Relaxed structures: amorphous SiO2/HfO2 with an oxide layer of 75% Y and 25% Zr

Each slab has the added oxide between SiO2 below and HfO2 above. Learned potentials melted, quenched and relaxed it. DFT then relaxed only its middle, for up to 12 steps.

A slab (Hf24O109Si24Y6Zr2), relaxed in r2SCAN:
165
Lattice="10.5 0 0 0 10.5 0 0 0 29" pbc="T T F"
O 6.974 1.133 5.137
O 4.211 0.313 5.318
O 9.504 0.503 5.327
O 8.792 3.213 5.327
O 1.548 0.157 5.361
Si 8.408 1.641 5.726
O 10.424 8.464 5.855
Si 5.689 0.572 5.988
Si 2.854 0.858 6.033
O 9.564 5.928 5.975
Si 0.152 10.073 6.021
O 3.076 2.492 6.109
Si 8.686 4.574 6.272
O 7.142 5.053 6.254
O 6.045 9.573 6.482
Si 9.586 7.378 6.752
O 4.683 4.481 6.871
O 8.088 7.968 6.851
O 5.433 1.809 7.024
Si 4.251 2.934 7.17
Si 5.97 5.375 7.318
O 8.391 1.663 7.361
O 5.741 6.997 7.397
Si 6.633 8.383 7.395
O 2.651 0.529 7.644
O 0.504 2.255 7.699
O 0.215 10.229 7.656
O 9.149 4.119 7.766
Si 9.465 2.589 8.162
Si 1.196 0.878 8.278
O 10.138 7.206 8.286
O 3.826 2.789 8.71
O 6.43 4.784 8.753
O 6.766 9.087 8.837
O 9.255 2.283 9.712
Si 9.934 6.367 9.663
O 8.798 5.238 9.809
O 0.981 1.021 9.918
O 0.791 5.536 10.009
O 6.699 0.95 10.145
Si 3.871 3.383 10.184
Si 7.256 4.967 10.167
Si 6.485 9.847 10.237
O 4.144 5 10.317
O 2.321 3.309 10.575
Si 10.347 1.856 10.831
O 9.475 7.458 10.773
O 5.032 9.519 10.834
O 7.046 3.59 10.989
Si 1.246 4.382 11.041
O 6.985 6.381 11.049
O 4.763 2.469 11.148
Si 6.362 2.102 11.296
O 7.531 9.134 11.312
O 3.695 7.398 11.376
Si 8.04 7.595 11.52
O 0.139 3.346 11.553
Si 3.791 5.833 11.676
O 9.665 1.012 12.009
O 2.145 5.323 12.13
Si 4.424 8.69 12.122
O 6.698 1.426 12.697
O 4.578 5.208 12.885
O 3.52 9.737 12.949
O 8.334 7.511 13.123
O 5.61 8.079 13.055
O 0.185 6.128 13.507
Si 10.062 0.994 13.629
O 1.169 1.18 13.579
Si 1.769 5.876 13.749
O 8.207 5.093 13.79
Y 7.089 10.105 13.829
O 2.692 7.135 13.918
Y 6.183 5.978 14.005
Si 9.158 6.344 14.025
O 9.484 10.099 14.23
Zr 2.927 0.64 14.382
O 9.434 2.26 14.492
O 2.026 4.626 14.716
O 5.992 3.956 15.008
O 5.282 9.596 15.108
O 4.478 1.604 15.313
O 7.16 0.968 15.542
Hf 7.616 3.006 15.494
O 9.253 7.044 15.478
Zr 3.765 8.095 15.497
O 2.308 9.764 15.543
Y 3.932 3.701 15.687
Y 0.389 3.469 15.81
O 5.043 6.519 15.796
Y 0.224 8.831 15.926
O 2.077 2.063 15.951
O 8.937 4.37 16.172
O 2.084 7.453 16.451
Hf 5.513 0.282 16.676
Hf 8.847 6.039 17.436
O 4.595 8.639 17.363
O 9.934 10.179 17.383
O 7.426 2.617 17.533
O 0.464 5.026 17.506
O 6.935 5.211 17.533
O 3.512 3.325 17.733
O 0.106 2.365 17.81
O 10.419 7.625 17.841
O 7.448 7.66 17.751
O 4.027 0.664 18.008
Hf 2.242 1.618 17.982
Hf 5.578 6.696 17.956
O 3.651 5.968 18.105
O 6.958 10.493 18.117
Hf 8.781 1.15 18.223
Hf 1.698 6.498 18.196
O 1.656 10.386 18.881
Hf 7.068 3.896 19.239
O 8.96 5.03 19.19
Y 3.61 9.35 19.237
Hf 0.169 3.852 19.323
Hf 0.064 9.141 19.28
Hf 7.391 8.934 19.356
Hf 3.793 4.292 19.459
O 5.569 5.328 19.568
O 1.818 5.083 19.686
O 1.861 7.908 19.7
O 5.541 8.042 19.709
O 8.961 10.372 19.736
O 1.948 2.566 19.758
O 8.879 2.56 19.779
O 5.427 2.799 19.797
O 8.981 7.834 19.884
O 0.19 9.042 21.45
O 3.687 9.041 21.448
O 0.192 3.793 21.457
O 3.684 3.793 21.454
O 7.195 3.791 21.456
O 7.196 9.041 21.45
O 3.686 1.264 21.648
O 7.192 1.264 21.646
O 0.187 6.512 21.649
O 3.69 6.513 21.649
O 7.188 6.512 21.645
O 0.188 1.265 21.651
Hf 1.937 2.38 21.94
Hf 5.439 2.378 21.933
Hf 8.94 2.382 21.938
Hf 1.937 7.627 21.931
Hf 5.44 7.628 21.933
Hf 8.939 7.629 21.931
Hf 0.188 5.042 23.042
Hf 3.687 5.042 23.04
Hf 7.188 5.044 23.039
Hf 0.188 10.289 23.037
Hf 3.687 10.289 23.035
Hf 7.19 10.293 23.035
O 1.94 3.746 23.416
O 5.435 3.747 23.404
O 8.943 3.747 23.415
O 1.941 8.992 23.405
O 5.44 8.996 23.404
O 8.942 8.996 23.407
O 1.937 0.935 23.466
O 5.439 0.937 23.458
O 8.938 0.939 23.465
O 1.937 6.189 23.463
O 5.44 6.189 23.466
O 8.934 6.19 23.463

A slab (Hf24O109Si24Y6Zr2), relaxed in r2SCAN:
165
Lattice="10.5 0 0 0 10.5 0 0 0 29" pbc="T T F"
O 3.003 5.303 5.113
O 2.218 7.992 5.146
O 0.328 6.162 5.346
O 0.389 10.054 5.383
O 3.007 0.001 5.676
O 3.948 2.685 5.666
Si 1.937 6.441 5.651
O 8.006 0.011 5.804
O 5.602 4.932 5.893
O 9.13 8.247 5.872
Si 1.809 9.397 5.908
Si 4.059 4.326 5.959
O 8.254 5.712 6.111
Si 9.542 6.713 6.224
Si 9.46 9.825 6.167
Si 3.913 1.186 6.385
O 5.473 0.71 6.541
Si 6.841 5.403 6.89
Si 6.946 0.243 7.047
O 2.064 6.485 7.276
O 3.537 4.511 7.439
O 1.465 8.93 7.471
O 6.519 6.773 7.713
O 9.767 10.467 7.657
O 3.166 1.264 7.831
O 10.076 6.903 7.75
O 7.048 4.171 7.946
O 6.835 9.361 7.917
O 7.665 1.368 7.998
Si 1.074 7.456 8.111
Si 3.375 2.991 8.481
Si 9.141 1.09 8.673
Si 6.793 7.977 8.772
O 10.055 2.446 8.909
O 2.011 3.132 9.348
O 4.562 2.877 9.53
Si 7.391 4.066 9.491
O 1.429 7.413 9.65
O 8.167 8.216 9.676
O 5.595 7.971 9.899
Si 0.547 3.13 9.985
O 8.091 5.413 9.983
O 9.083 0.331 10.08
O 0.081 4.657 10.121
O 7.284 2.877 10.462
Si 8.273 9.548 10.629
O 6.766 10.08 10.872
Si 9.41 5.334 11.035
Si 5.503 9.061 11.133
Si 1.046 7.304 11.196
O 4.217 9.965 11.245
Y 4.301 1.627 11.409
O 0.328 2.351 11.395
O 10.018 6.788 11.371
O 1.059 8.809 11.785
O 2.089 6.299 11.932
O 8.953 9.325 12.058
O 9.003 4.478 12.272
O 5.965 8.432 12.611
O 2.556 1.913 12.655
Y 7.869 2.645 12.682
O 5.871 1.606 12.833
Si 0.988 1.901 12.836
Si 10.412 9.384 12.762
O 4.519 6.332 13.111
O 0.315 0.408 13.21
Si 2.903 6.315 13.332
Si 5.56 7.362 13.823
O 0.248 2.674 14.09
O 10.22 8.56 14.085
O 2.61 4.921 14.187
O 2.48 7.586 14.188
Y 6.21 10.462 14.2
O 8.099 1.129 14.295
O 6.901 6.594 14.304
O 7.556 3.971 14.36
Si 7.863 5.448 14.964
O 9.397 6.032 15.047
O 4.976 8.359 14.965
O 4.708 3.439 15.313
Hf 9.826 0.985 15.443
Y 0.509 4.485 15.457
Si 3.568 4.487 15.535
Zr 10.32 7.943 15.946
O 5.519 0.736 16.002
O 4.284 5.888 16.071
Zr 3.087 7.895 16.105
Y 6.599 2.829 16.161
O 1.403 9.157 16.35
O 9.125 9.773 16.268
O 1.331 6.551 16.352
O 7.577 5.045 16.518
O 2.363 4.132 16.576
O 0.876 1.442 16.653
O 8.845 1.928 16.876
O 3.571 9.404 17.53
O 10.332 4.673 17.621
O 6.705 9.427 17.843
Hf 1.737 0.15 17.886
O 9.724 7.433 17.878
Hf 5.069 0.273 17.966
O 3.365 1.459 17.965
O 3.271 6.955 18.009
Hf 8.325 0.111 18.088
O 6.717 1.494 18.064
Hf 5.046 5.687 18.062
O 6.758 6.767 18.091
O 5.948 3.928 18.166
Hf 8.571 5.677 18.246
Hf 1.725 5.429 18.342
O 10.287 10.314 18.56
O 3.581 4.582 18.909
Y 10.19 2.677 19.136
O 8.393 4.061 19.393
Hf 3.102 2.707 19.544
Hf 6.738 8.183 19.524
O 1.697 9.217 19.49
Hf 6.826 2.772 19.593
O 1.38 3.9 19.571
Hf 3.396 8.239 19.57
Hf 10.256 8.437 19.588
O 8.398 9.309 19.747
O 5.002 9.418 19.705
O 1.545 1.394 19.838
O 8.409 1.468 19.91
O 1.338 6.728 19.877
O 4.992 6.751 19.938
O 4.972 1.753 19.981
O 8.485 6.771 20.005
O 3.21 2.663 21.634
O 6.707 2.663 21.631
O 10.208 2.665 21.632
O 3.21 7.91 21.618
O 6.714 7.914 21.617
O 10.217 7.911 21.615
O 3.212 0.135 21.822
O 6.71 0.137 21.826
O 10.213 0.137 21.82
O 3.214 5.381 21.817
O 6.712 5.384 21.81
O 10.212 5.383 21.815
Hf 1.462 1.252 22.114
Hf 4.961 1.252 22.118
Hf 8.463 1.252 22.115
Hf 1.464 6.498 22.098
Hf 4.962 6.5 22.097
Hf 8.463 6.501 22.096
Hf 3.212 3.916 23.216
Hf 6.711 3.919 23.211
Hf 10.21 3.917 23.214
Hf 3.211 9.159 23.206
Hf 6.712 9.161 23.207
Hf 10.214 9.16 23.203
O 1.457 2.618 23.588
O 4.963 2.621 23.591
O 8.46 2.623 23.587
O 1.462 5.061 23.631
O 4.963 5.065 23.632
O 8.459 5.067 23.63
O 1.462 7.862 23.574
O 4.965 7.867 23.569
O 8.465 7.868 23.569
O 1.462 10.304 23.635
O 4.958 10.308 23.641
O 8.465 10.309 23.636

A slab (Hf24O109Si24Y6Zr2), relaxed in r2SCAN:
165
Lattice="10.5 0 0 0 10.5 0 0 0 29" pbc="T T F"
O 5.545 3.432 5.234
O 0.218 3.483 5.229
O 7.656 1.917 5.303
O 2.867 2.865 5.267
O 0.972 0.906 5.366
O 0.403 8.743 5.423
O 8.999 10.304 5.422
O 10.279 6.094 5.54
O 8.203 4.44 5.638
Si 1.363 2.436 5.756
Si 7.058 3.302 5.851
Si 0.024 10.211 5.944
Si 9.795 4.607 5.99
O 2.228 7.192 5.952
Si 4.264 2.882 6.113
Si 7.805 0.562 6.167
Si 0.621 7.326 6.163
O 6.435 10.212 6.163
O 4.045 9.175 6.413
O 4.459 1.349 6.642
Si 5.028 10.358 6.946
Si 3.308 7.849 6.961
O 4.31 6.599 7.251
O 1.403 2.57 7.378
O 6.815 3.069 7.421
O 4.238 3.925 7.371
O 10.083 4.404 7.601
O 0.079 10.281 7.581
O 8.265 0.832 7.713
O 0.199 7.421 7.747
O 2.075 5.135 7.782
Si 3.682 5.298 8.004
Si 1.043 3.939 8.177
O 2.537 8.238 8.35
O 5.268 10.115 8.525
Si 9.358 0.05 8.634
Si 6.616 3.353 9.007
Si 1.155 7.789 9.013
O 8.674 9.165 9.141
O 6.723 4.918 9.41
O 5.134 2.861 9.513
O 3.933 5.258 9.586
O 9.923 1.001 9.837
O 0.96 3.773 9.762
O 7.616 2.55 10.03
O 0.635 8.957 10.026
O 1.44 6.604 10.098
Si 5.211 9.701 10.068
O 7.707 6.877 10.331
O 4.477 8.277 10.399
Si 7.965 8.444 10.434
Si 4.448 3.976 10.47
O 6.709 9.442 10.71
O 4.545 0.354 10.929
Si 6.798 5.568 11.006
O 3.161 3.366 11.211
Si 1.6 3.672 11.236
Si 10.27 1.32 11.366
O 5.476 4.526 11.547
Si 7.645 2.884 11.633
Si 0.089 8.926 11.553
Si 1.78 6.555 11.68
O 9.019 8.616 11.679
O 0.921 2.343 11.832
O 7.898 4.507 11.795
Si 4.67 7.661 11.902
O 6 6.756 12.031
O 1.325 5.039 12.129
O 0.199 10.443 12.129
O 9.003 2.003 12.176
O 3.308 6.749 12.165
O 0.909 7.779 12.395
O 6.538 2.126 12.518
Zr 5.131 0.673 12.796
O 4.732 8.855 13.022
O 3.6 1.478 13.469
Y 9.618 1.675 14.487
O 6.048 0.155 14.684
O 0.756 0.136 14.782
O 0.62 3.051 14.908
Y 2.413 1.599 15.194
Y 4.96 5.158 15.208
O 5.428 3.137 15.269
Y 4.982 8.739 15.256
Zr 10.255 9.111 15.511
O 6.472 6.895 15.569
O 8.194 2.71 15.696
Y 1.089 4.957 15.684
O 3.648 6.913 15.746
O 9.673 7.091 15.703
O 8.772 10.328 15.694
O 2.985 3.992 15.754
Hf 6.408 1.675 15.885
O 3.425 10.132 15.97
Hf 7.969 6.807 16.802
O 10.267 4.589 17.372
O 7.563 4.915 17.364
O 2.311 1.546 17.537
O 4.969 1.485 17.523
O 4.946 5.166 17.534
O 7.691 8.698 17.534
O 10.464 9.194 17.453
O 4.983 8.654 17.6
O 7.467 1.451 17.669
O 10.023 1.574 17.664
Hf 8.719 3.248 17.727
Hf 3.72 6.886 17.765
Y 3.504 3.421 17.868
O 2.18 5.576 17.926
Hf 3.472 10.312 17.962
Hf 8.75 10.389 17.98
O 2.462 8.38 18.195
O 7.286 6.787 19.01
Hf 0.92 1.651 19.14
Hf 6.251 5.04 19.128
Hf 0.678 4.98 19.166
Hf 6.273 8.564 19.176
Hf 0.822 8.743 19.243
Hf 6.125 1.562 19.251
O 7.331 3.306 19.288
O 1.95 3.379 19.382
O 7.318 10.308 19.488
O 2.005 10.45 19.451
O 4.848 3.327 19.647
O 9.926 3.353 19.622
O 4.76 6.847 19.616
O 10.44 6.884 19.567
O 4.774 10.37 19.633
O 9.974 10.323 19.666
O 0.702 1.602 21.308
O 5.951 1.601 21.306
O 0.704 5.102 21.309
O 5.954 5.103 21.309
O 0.704 8.601 21.308
O 5.954 8.601 21.309
O 3.425 1.6 21.503
O 8.675 1.599 21.502
O 3.424 5.098 21.503
O 8.676 5.098 21.504
O 3.426 8.597 21.504
O 8.675 8.598 21.504
Hf 4.539 3.348 21.791
Hf 9.79 3.348 21.792
Hf 4.54 6.848 21.793
Hf 9.789 6.849 21.792
Hf 4.538 10.349 21.791
Hf 9.789 10.349 21.791
Hf 1.953 1.597 22.892
Hf 7.202 1.597 22.892
Hf 1.953 5.097 22.894
Hf 7.204 5.097 22.893
Hf 1.954 8.595 22.893
Hf 7.203 8.597 22.892
O 3.099 3.347 23.317
O 8.349 3.347 23.316
O 0.657 3.351 23.266
O 5.908 3.351 23.264
O 3.098 6.845 23.316
O 8.348 6.846 23.316
O 0.657 6.852 23.268
O 5.907 6.851 23.267
O 3.099 10.347 23.314
O 8.349 10.347 23.314
O 0.657 10.351 23.265
O 5.907 10.352 23.265

A slab (Hf24O109Si24Y6Zr2), relaxed in r2SCAN:
165
Lattice="10.5 0 0 0 10.5 0 0 0 29" pbc="T T F"
O 1.528 5.65 5.166
O 10.086 7.745 5.265
O 4.692 8.739 5.306
O 2.846 0.21 5.414
O 0.362 1.265 5.441
O 2.357 2.89 5.367
O 7.409 8.107 5.353
O 3.949 4.829 5.79
Si 0.961 7.053 5.847
O 2.122 8.178 5.785
O 8.904 10.155 5.835
Si 1.901 1.433 5.929
Si 2.369 4.428 5.92
Si 8.849 8.543 5.986
Si 3.306 9.261 6.013
O 8.444 2.309 6.066
O 6.804 4.389 6.079
Si 5.981 8.136 6.117
Si 9.491 1.085 6.286
Si 5.364 5.053 6.56
O 5.612 6.641 6.6
Si 8.04 3.655 6.89
O 9.398 4.539 7.141
O 1.598 4.3 7.376
O 0.579 6.617 7.364
O 6.166 9.104 7.425
O 1.927 1.31 7.562
O 8.875 8.168 7.56
O 3.611 9.394 7.612
O 9.86 1.13 7.874
Si 0.256 5.11 7.88
O 5.057 4.369 7.991
O 7.438 3.297 8.367
Si 4.966 9.235 8.503
Si 0.757 1.27 8.678
Si 6.182 4.081 9.116
Si 8.614 8.331 9.123
O 4.735 7.742 9.219
O 0.576 2.587 9.53
O 0.474 5.06 9.511
O 7.131 8.007 9.497
O 5.473 10.477 9.486
O 6.474 5.554 9.744
O 8.812 9.815 9.749
O 0.995 0.128 9.822
O 9.429 7.151 9.949
Si 5.976 7.065 10.012
O 2.874 3.795 10.101
O 1.341 8.049 10.064
O 3.341 9.801 10.184
O 5.524 3.258 10.322
Si 1.256 3.821 10.263
Si 1.852 9.49 10.597
Si 4.525 0.187 10.813
Si 0.076 7.596 10.972
Si 4.073 3.243 11.076
O 3.931 1.62 11.268
Si 8.883 10.027 11.374
O 5.828 7.37 11.591
O 9.325 0.997 11.827
O 0.927 3.707 11.845
O 10.015 8.915 11.751
O 5.089 9.932 12.117
O 1.995 9.294 12.233
O 7.576 9.438 12.151
O 0.72 6.881 12.321
O 3.987 4.141 12.415
Si 6.138 8.734 12.451
Zr 10.185 2.303 13.157
Si 1.406 8.166 13.271
Y 1.866 4.974 13.469
O 5.98 8.214 13.949
O 7.484 3.826 13.987
O 10.137 4.245 14.029
O 2.54 7.249 14.016
O 1.201 1.556 14.126
O 0.444 8.892 14.314
Y 5.258 4.299 14.358
O 9.166 1.426 14.627
O 5.122 2.069 14.646
Si 8.691 4.633 14.759
O 3.018 4.091 14.968
O 8.515 6.212 14.953
Zr 0.157 0.071 15.376
Y 7.152 1.97 15.539
Y 4.163 7.984 15.493
Y 3.252 1.969 15.638
Y 7.444 7.968 15.606
O 5.393 6.247 15.856
O 8.905 9.668 16.035
O 2.11 10.398 16.037
O 5.615 9.534 16.059
O 8.699 3.866 16.219
O 6.03 3.643 16.407
O 0.115 0.811 17.59
O 3.533 3.446 17.61
Hf 5.4 4.977 17.645
O 7.211 0.89 17.682
O 3.702 8.714 17.655
O 3.87 0.831 17.764
O 0.416 3.508 17.774
O 7.342 5.84 17.826
O 0.331 6.031 17.777
O 3.572 6.048 17.767
O 7.306 8.644 17.8
O 0.309 8.834 17.809
Hf 9.203 4.779 17.937
Hf 2.04 9.946 18.049
Hf 5.501 9.917 17.983
Hf 9.008 9.879 18.088
Hf 2.009 4.688 18.223
O 5.639 3.294 19.127
Hf 0.252 2.089 19.225
O 8.832 3.224 19.168
Hf 3.834 2.199 19.26
Hf 7.264 7.251 19.331
Hf 0.287 7.393 19.318
Hf 3.761 7.361 19.322
Hf 7.188 2.045 19.366
O 5.491 8.487 19.47
O 1.944 0.746 19.638
O 2.056 8.492 19.57
O 9.02 8.454 19.567
O 9.019 0.727 19.733
O 2.046 3.25 19.665
O 5.472 5.974 19.682
O 5.522 0.756 19.774
O 9.062 5.946 19.754
O 1.996 5.967 19.81
O 0.256 1.866 21.42
O 3.757 1.865 21.422
O 7.259 1.867 21.421
O 0.259 7.114 21.419
O 3.758 7.115 21.416
O 7.257 7.117 21.419
O 0.262 4.588 21.615
O 3.76 4.588 21.616
O 7.26 4.59 21.614
O 0.264 9.839 21.617
O 3.76 9.838 21.617
O 7.26 9.84 21.616
Hf 2.013 0.453 21.907
Hf 5.51 0.454 21.906
Hf 9.012 0.453 21.904
Hf 2.011 5.703 21.903
Hf 5.51 5.703 21.902
Hf 9.011 5.703 21.901
Hf 0.261 3.117 23.004
Hf 3.76 3.118 23.006
Hf 7.261 3.118 23.004
Hf 0.261 8.367 23.003
Hf 3.76 8.366 23.003
Hf 7.259 8.367 23.003
O 2.008 1.825 23.376
O 5.51 1.825 23.376
O 9.011 1.821 23.376
O 2.011 4.266 23.433
O 5.511 4.265 23.43
O 9.011 4.263 23.427
O 2.012 7.074 23.373
O 5.508 7.074 23.373
O 9.009 7.071 23.374
O 2.011 9.515 23.435
O 5.51 9.514 23.432
O 9.011 9.511 23.427

A slab (Hf24O109Si24Y6Zr2), relaxed in r2SCAN:
165
Lattice="10.5 0 0 0 10.5 0 0 0 29" pbc="T T F"
O 2.196 9.582 5.101
O 3.457 1.497 5.24
O 4.907 9.695 5.259
O 2.229 6.995 5.386
O 3.56 4.339 5.483
O 10.252 8.343 5.616
Si 3.481 10.419 5.671
Si 1.383 8.343 5.819
O 7.583 8.795 5.871
Si 2.72 5.62 6.149
Si 3.714 2.834 6.17
Si 6.082 9.27 6.336
O 10.402 2.577 6.38
O 9.355 0.16 6.456
O 1.267 4.969 6.47
Si 9.071 9.065 6.527
O 5.261 2.635 6.69
Si 0.986 3.529 7.144
O 6.335 0.138 7.151
Si 9.438 1.567 7.237
O 5.471 8.047 7.199
O 2.467 2.821 7.267
O 3.37 10.364 7.311
O 7.912 2.169 7.389
O 3.667 6.087 7.396
O 1.453 8.596 7.425
Si 6.341 1.71 7.506
O 9.073 8.654 8.115
Si 4.519 7.212 8.208
Si 2.511 9.425 8.329
O 0.241 3.894 8.518
O 10.253 1.353 8.63
O 9.43 6.233 8.856
O 3.45 8.221 8.919
O 5.788 1.766 9.041
O 5.446 6.489 9.284
Si 9.104 7.718 9.382
O 1.658 10.224 9.441
Si 10.379 5.1 9.519
Si 0.394 0.636 9.955
O 7.687 7.701 10.111
O 10.405 8.115 10.27
O 7.692 2.767 10.412
O 1.087 5.815 10.402
Si 6.51 1.675 10.47
Si 6.42 6.761 10.558
O 9.561 4.409 10.743
O 7.097 0.205 10.778
O 9.685 10.438 10.775
O 7.018 5.285 10.899
O 1.079 1.621 11.052
Si 8.02 4.101 11.231
Si 0.705 7.173 11.289
O 5.597 2.12 11.731
O 5.649 7.431 11.754
Si 8.396 10.487 11.778
O 1.92 7.878 12.077
O 10.14 6.714 12.429
O 3.284 1.315 12.542
Si 1.717 1.757 12.544
O 8.109 9.116 12.608
O 8.501 1.172 12.831
O 8.288 3.919 12.806
Y 10.482 4.587 12.917
O 1.573 3.266 12.991
Si 4.709 1.808 13.051
Y 5.861 8.557 13.498
O 1.042 0.737 13.641
Si 2.296 7.755 13.693
O 5.477 0.618 13.928
O 4.905 3.155 13.955
Y 9.277 8.042 14.024
O 3.789 8.17 13.957
O 1.729 6.268 14.129
Y 7.416 2.348 14.175
O 7.354 6.925 14.218
O 1.272 8.838 14.533
Si 1.491 10.433 14.976
O 10.29 4.592 15.058
O 7.385 4.3 15.309
O 9.004 9.546 15.425
O 3 0.363 15.483
Si 7.216 5.909 15.457
O 5.916 9.073 15.818
O 8.875 2.118 15.858
Hf 4.884 3.975 15.857
Hf 1.56 5.296 15.914
O 2.866 3.788 15.979
Zr 4.933 0.189 16.064
O 5.688 5.93 16.076
O 5.818 2.187 16.178
O 0.71 0.429 16.329
O 8.436 6.287 16.485
Hf 9.228 3.964 16.638
O 2.639 6.735 16.602
Zr 9.091 0.322 16.816
Y 2.159 1.846 17.471
O 0.146 5.564 17.502
O 0.399 3.149 17.72
Y 5.97 7.685 17.744
O 7.242 0.682 17.782
O 4.343 1.08 17.92
O 4.614 3.763 17.891
O 8.025 8.782 17.928
O 4.074 9.002 17.905
O 7.703 3.597 18.021
O 0.671 8.26 18.234
Hf 9.314 7.188 18.34
Hf 6.063 2.255 18.389
Hf 2.689 7.446 18.413
O 9.648 0.352 18.855
O 7.389 6.405 18.883
O 4.48 6.467 18.869
O 2.172 0.518 19.19
Hf 0.601 4.409 19.443
O 2.163 5.777 19.432
Hf 7.631 9.999 19.537
Hf 4.168 10.199 19.547
Hf 3.994 4.699 19.601
Hf 0.64 9.752 19.607
Hf 7.849 4.702 19.719
O 9.632 5.842 19.794
O 5.932 0.883 19.912
O 2.418 3.347 19.935
O 5.945 8.828 19.869
O 9.433 3.375 20.134
O 5.94 3.674 20.055
O 9.336 8.617 20.107
O 2.54 8.695 20.104
O 0.676 4.601 21.724
O 4.175 4.599 21.725
O 7.677 4.601 21.724
O 0.675 9.849 21.706
O 4.172 9.848 21.705
O 7.674 9.848 21.708
O 0.677 2.078 21.915
O 4.18 2.075 21.914
O 7.679 2.077 21.916
O 0.676 7.322 21.907
O 4.177 7.323 21.909
O 7.676 7.322 21.907
Hf 2.429 3.192 22.21
Hf 5.928 3.191 22.211
Hf 9.427 3.193 22.21
Hf 2.426 8.44 22.19
Hf 5.927 8.44 22.19
Hf 9.427 8.438 22.191
Hf 0.677 0.603 23.293
Hf 4.178 0.601 23.293
Hf 7.678 0.603 23.295
Hf 0.676 5.859 23.303
Hf 4.176 5.86 23.304
Hf 7.676 5.859 23.305
O 2.428 1.753 23.73
O 5.93 1.752 23.733
O 9.428 1.751 23.732
O 2.424 4.567 23.679
O 5.926 4.568 23.679
O 9.425 4.567 23.679
O 2.425 7.009 23.724
O 5.926 7.01 23.726
O 9.426 7.008 23.725
O 2.428 9.814 23.659
O 5.925 9.814 23.657
O 9.43 9.812 23.658

A slab (Hf24O109Si24Y6Zr2), relaxed in r2SCAN:
165
Lattice="10.5 0 0 0 10.5 0 0 0 29" pbc="T T F"
O 2.8 1.732 5.072
O 3.78 4.45 5.165
O 2.109 9.531 5.305
O 5.702 6.305 5.42
O 2.849 6.98 5.497
Si 4.111 5.93 5.816
Si 3.501 2.99 5.854
O 8.087 7.658 5.891
Si 2.239 0.499 6.003
Si 1.842 8.138 6.146
O 0.204 7.961 6.203
O 4.866 2.257 6.345
O 8.111 5.045 6.293
Si 7.133 6.383 6.292
O 0.777 1.049 6.43
O 9.102 10.183 6.408
O 8.94 2.442 6.717
Si 9.228 8.556 6.66
Si 9.775 1.052 7.017
O 2.535 3.349 7.119
O 3.264 0.193 7.284
Si 8.142 3.76 7.318
O 4.159 5.885 7.44
O 6.579 3.515 7.596
O 2.259 8.384 7.715
Si 5.511 2.351 7.819
O 6.653 6.576 7.835
O 4.837 8.443 7.849
Si 3.508 9.333 8.178
Si 5.133 6.892 8.283
O 8.918 8.432 8.251
O 6.283 1.079 8.464
O 9.939 0.973 8.637
Si 2.794 3.078 8.688
O 8.663 4.085 8.829
O 4.367 2.756 8.888
O 1.959 1.608 9.136
O 3.721 9.671 9.743
Si 0.543 1.057 9.786
O 2.171 4.031 9.826
O 4.871 6.572 9.831
Si 9.123 9.2 9.758
O 7.932 10.281 9.906
Si 6.878 0.959 9.965
O 6.458 4.504 10.06
Si 7.923 3.86 10.259
O 0.088 9.973 10.263
O 7.631 2.257 10.52
O 0.26 2.315 10.842
O 5.578 0.733 10.933
Si 5.638 5.599 10.898
O 8.626 8.116 10.869
Si 4.761 9.815 10.992
O 5.955 8.75 11.137
Si 1.355 3.542 11.17
O 8.67 4.286 11.583
O 6.731 6.428 11.736
O 0.869 4.971 11.792
Si 7.259 7.949 11.774
O 4.644 4.844 11.879
O 3.765 9.851 12.258
O 2.216 2.824 12.367
Y 4.206 3.379 13.208
Y 8.691 3.114 13.328
O 7.513 8.302 13.308
Si 0.947 5.169 13.408
Si 3.814 10.25 13.811
O 2.484 5.033 13.932
O 10.118 1.363 14.017
O 0.167 3.862 13.985
O 0.178 6.474 14.003
O 3.313 1.274 14.053
O 6.765 1.925 14.197
O 5.357 10.091 14.324
Zr 1.374 2.19 14.38
O 7.752 4.432 14.74
O 3.019 9.171 14.691
Si 6.314 0.627 15.125
O 0.213 8.916 15.126
O 4.856 3.978 15.213
Y 6.887 7.903 15.255
Si 0.004 7.323 15.373
O 7.486 10.099 15.571
Y 9.57 0.26 15.756
Hf 6.678 3.343 15.852
Y 3.369 5.414 15.86
O 1.332 0.682 16.034
O 5.021 6.903 15.961
O 1.743 3.182 16.114
O 9.039 7.186 16.133
O 5.536 1.427 16.308
O 1.404 7.028 16.269
Zr 1.974 9.277 16.323
O 8.448 2.126 16.407
Hf 1.775 1.994 17.718
O 6.969 8.357 17.81
O 3.271 0.526 17.946
O 3.111 8.438 17.895
O 0.389 8.89 17.854
O 3.515 3.096 18.033
O 6.635 3.171 17.976
O 6.972 5.765 18.03
O 10.248 1.013 18.088
O 3.166 5.792 18.096
Y 5.091 7.153 18.146
Hf 8.522 7.053 18.242
O 10.34 6.017 18.258
O 6.813 0.581 18.368
Hf 5.035 1.771 18.399
Hf 8.384 1.842 18.385
Hf 1.56 7.142 18.529
O 1.27 3.385 19.171
O 8.682 3.43 19.542
Hf 3.37 4.42 19.609
Hf 6.762 4.521 19.616
O 8.766 8.568 19.597
Hf 6.933 9.57 19.62
Hf 3.3 9.752 19.641
Hf 10.456 9.936 19.591
Hf 10.319 4.632 19.718
O 5.096 8.677 19.724
O 5.105 3.281 19.913
O 1.621 0.611 20.049
O 5.052 5.779 20.017
O 1.604 8.52 20.016
O 4.888 0.649 20.092
O 8.645 0.566 20.107
O 1.616 5.778 20.145
O 8.507 5.893 20.099
O 3.328 4.683 21.749
O 10.326 9.934 21.749
O 6.827 4.682 21.751
O 10.327 4.684 21.753
O 3.328 9.932 21.75
O 6.827 9.933 21.751
O 3.328 1.959 21.946
O 6.828 1.96 21.948
O 10.327 1.961 21.947
O 3.328 7.21 21.948
O 6.829 7.209 21.947
O 10.329 7.212 21.944
Hf 1.577 0.848 22.232
Hf 5.078 0.847 22.234
Hf 8.576 0.848 22.234
Hf 1.577 6.098 22.235
Hf 5.078 6.098 22.235
Hf 8.578 6.097 22.235
Hf 3.328 3.433 23.333
Hf 6.828 3.435 23.335
Hf 10.328 3.433 23.335
Hf 3.328 8.683 23.334
Hf 6.829 8.682 23.334
Hf 10.328 8.682 23.333
O 1.581 4.728 23.707
O 5.074 4.728 23.708
O 8.574 4.729 23.709
O 1.576 9.978 23.705
O 5.077 9.977 23.708
O 8.576 9.978 23.707
O 1.577 2.287 23.758
O 5.077 2.287 23.759
O 8.578 2.289 23.76
O 1.577 7.537 23.759
O 5.079 7.537 23.759
O 8.58 7.537 23.76
